Relaxed structures: Fm-3m GeTe(100) on Fd-3m ZnGa2O4(100)

2 cells of GeTe(100) on 1 of ZnGa2O4(100), with [010] along [011]; the film is strained by −1.0% and −1.0% in the plane and +0.2% along its normal. The learned potential PET-MAD placed the film on the substrate, for up to three pairs of terminations. DFT then relaxed up to 6 Å on each side of the interface, with the rest of the substrate held and the rest of the film rigid, and the same atoms of each slab alone.

The strained slab of Fm-3m GeTe(100) alone (16 Ge and 16 Te atoms), relaxed in r2SCAN+rVV10:
32
Lattice="5.8848 0 0 0 5.8848 0 0 0 34.56" pbc="T T F"
Te 0.165 1.123 6.845
Te 3.107 4.064 6.845
Ge 2.938 1.285 7.042
Ge 5.88 4.228 7.042
Ge 0.042 1.236 9.677
Ge 2.984 4.178 9.678
Te 3.104 1.121 9.799
Te 0.161 4.065 9.799
Te 0.116 1.168 12.816
Ge 3.058 1.168 12.816
Ge 0.116 4.111 12.816
Te 3.058 4.111 12.816
Ge 0.116 1.168 15.794
Te 3.058 1.168 15.794
Te 0.116 4.111 15.794
Ge 3.058 4.111 15.794
Te 0.116 1.168 18.771
Ge 3.058 1.168 18.771
Ge 0.116 4.111 18.771
Te 3.058 4.111 18.771
Ge 0.116 1.168 21.749
Te 3.058 1.168 21.749
Te 0.116 4.111 21.749
Ge 3.058 4.111 21.749
Te 0.174 1.113 24.755
Te 3.117 4.056 24.755
Ge 2.997 1.221 24.876
Ge 0.054 4.163 24.876
Ge 5.882 1.279 27.534
Ge 2.94 4.221 27.534
Te 3.129 1.097 27.725
Te 0.187 4.04 27.725

The interface (18 Ga, 16 Ge, 36 O, 16 Te and 9 Zn atoms), relaxed in r2SCAN+rVV10:
95
Lattice="5.8848 0 0 0 5.8848 0 0 0 56" pbc="T T F"
O 1.43 2.676 6.952
O 4.224 3.878 6.972
Ga 5.842 3.439 7.315
Zn 2.922 2.997 8.008
O 5.827 1.24 9.11
O 0.058 4.543 9.061
O 2.95 1.308 9.234
Ga 1.42 0.058 9.313
O 2.896 4.616 9.316
Ga 4.431 5.833 9.258
Zn 0.006 2.873 10.239
O 1.605 0.027 11.246
O 4.273 5.873 11.218
Ga 2.963 1.48 11.271
Ga 2.927 4.418 11.289
O 1.61 2.937 11.368
O 4.279 2.945 11.365
Zn 5.872 0.001 12.354
O 2.942 1.605 13.266
O 2.942 4.279 13.266
Ga 1.471 2.942 13.361
Ga 4.414 2.942 13.361
O 0 1.605 13.456
O 0 4.279 13.456
Zn 2.942 0 14.401
O 1.337 2.942 15.346
O 4.548 2.942 15.346
Ga 0 1.471 15.441
Ga 0 4.414 15.441
O 1.337 0 15.536
O 4.548 0 15.536
Zn 2.942 2.942 16.482
O 0 1.337 17.427
O 0 4.548 17.427
Ga 1.471 0 17.522
Ga 4.414 0 17.522
O 2.942 1.337 17.617
O 2.942 4.548 17.617
Zn 0 2.942 18.562
O 1.605 0 19.508
O 4.279 0 19.508
Ga 2.942 1.471 19.602
Ga 2.942 4.414 19.602
O 1.605 2.942 19.697
O 4.279 2.942 19.697
Zn 0 0.007 20.614
O 2.94 1.606 21.607
O 2.948 4.281 21.606
Ga 4.405 2.925 21.673
Ga 1.477 2.961 21.677
O 5.867 4.275 21.744
O 0.022 1.617 21.754
Zn 3.028 0 22.756
Ga 0.028 1.455 23.697
O 4.558 2.923 23.735
O 1.28 2.98 23.678
Ga 5.806 4.453 23.671
O 4.666 0.056 23.826
O 1.358 5.817 23.96
Zn 2.926 2.938 24.9
Ga 1.968 5.758 25.78
O 3.385 4.571 25.886
O 1.893 1.698 25.998
Ge 3.828 4.576 27.811
Ge 1.442 1.967 27.924
Te 0.813 4.817 27.923
Te 4.138 1.861 28.219
Ge 4.178 1.999 31.056
Te 1.066 1.968 31.218
Te 3.985 4.909 31.21
Ge 1.216 5.027 31.305
Ge 1.038 1.959 34.127
Te 3.98 1.959 34.127
Te 1.038 4.901 34.127
Ge 3.98 4.901 34.127
Te 1.038 1.959 37.105
Ge 3.98 1.959 37.105
Ge 1.038 4.901 37.105
Te 3.98 4.901 37.105
Ge 1.038 1.959 40.082
Te 3.98 1.959 40.082
Te 1.038 4.901 40.082
Ge 3.98 4.901 40.082
Te 1.038 1.959 43.06
Ge 3.98 1.959 43.06
Ge 1.038 4.901 43.06
Te 3.98 4.901 43.06
Te 4.039 1.904 46.066
Te 1.096 4.847 46.066
Ge 0.976 2.012 46.187
Ge 3.918 4.954 46.187
Ge 3.862 2.07 48.845
Ge 0.92 5.012 48.845
Te 1.109 1.888 49.036
Te 4.051 4.831 49.036
